Relaxed structures: Fm-3m Ag(111) on P-3c1 Mg4Nb2O9(0001)

3 cells of Ag(111) on 1 of Mg4Nb2O9(0001), with [1-21] along [11-20]; the film is strained by +2.8% and +2.8% in the plane and −2.0% along its normal. The learned potential PET-MAD placed the film on the substrate, for up to three pairs of terminations. DFT then relaxed up to 6 Å on each side of the interface, with the rest of the substrate held and the rest of the film rigid, and the same atoms of each slab alone.

The interface (Ag15Mg12Nb6O27), relaxed in r2SCAN+rVV10:
60
Lattice="5.1378 0 0 -2.5689 4.4495 0 0 0 44.8" pbc="T T F"
Mg -0.002 2.964 6.969
O 1.679 0.129 7.318
O 4.184 1.386 7.315
O 1.841 2.925 7.318
Nb 2.567 4.447 8.132
Mg 2.568 1.481 8.704
O 0.744 1.305 9.631
O -1.814 3.15 9.634
O 1.064 4.442 9.632
Mg -0.001 2.966 10.497
Nb 0 0 11.14
O -0.747 1.55 11.952
O 1.6 3.028 11.952
O -0.853 4.321 11.952
Mg 2.569 1.483 12.901
Mg 0 2.966 13.357
O 3.422 0.128 14.305
O 0.969 1.422 14.305
O 3.316 2.9 14.305
Nb 0 0 15.105
Mg 2.569 1.483 15.796
O 1.491 0 16.614
O -0.746 1.291 16.614
O 1.823 3.158 16.614
Mg 0 2.966 17.431
Nb 0 0 18.122
O 0.747 1.55 18.922
O -1.6 3.028 18.922
O 0.853 4.321 18.922
Mg 2.569 1.483 19.87
Mg 0 2.966 20.326
O 1.716 0.128 21.275
O 4.169 1.422 21.275
O 1.822 2.9 21.275
Nb 0 0 22.082
Mg 2.569 1.484 22.741
O 3.632 0 23.589
O 0.752 1.308 23.59
O -1.815 3.148 23.591
Mg 0 2.97 24.54
Nb 0 0.005 25.073
O -0.726 1.521 25.905
O 1.617 3.068 25.907
O -0.893 4.324 25.908
Mg 2.569 1.489 26.366
Ag -0.837 1.5 28.656
Ag 1.694 2.994 28.654
Ag -0.862 4.443 28.657
Ag 5.13 0.001 30.928
Ag 2.56 1.484 30.901
Ag -0.008 2.969 30.934
Ag 3.421 0.008 33.212
Ag 0.852 1.491 33.212
Ag -1.717 2.975 33.212
Ag 1.704 0.012 35.518
Ag 4.273 1.495 35.518
Ag 1.704 2.978 35.518
Ag -0.005 0.01 37.826
Ag 2.564 1.493 37.826
Ag -0.005 2.976 37.826

The strained slab of Fm-3m Ag(111) alone (Ag15), relaxed in r2SCAN+rVV10:
15
Lattice="5.1378 0 0 -2.5689 4.4495 0 0 0 22.4" pbc="T T F"
Ag 1.701 0.018 6.597
Ag 4.27 1.495 6.597
Ag 1.703 2.979 6.597
Ag 5.128 0.014 8.897
Ag 2.561 1.497 8.895
Ag -0.009 2.977 8.893
Ag 3.422 0.009 11.189
Ag 0.853 1.493 11.189
Ag -1.716 2.976 11.189
Ag 1.705 0.013 13.496
Ag -0.864 1.496 13.496
Ag 1.705 2.979 13.496
Ag -0.004 0.011 15.803
Ag 2.565 1.494 15.803
Ag -0.004 2.977 15.803
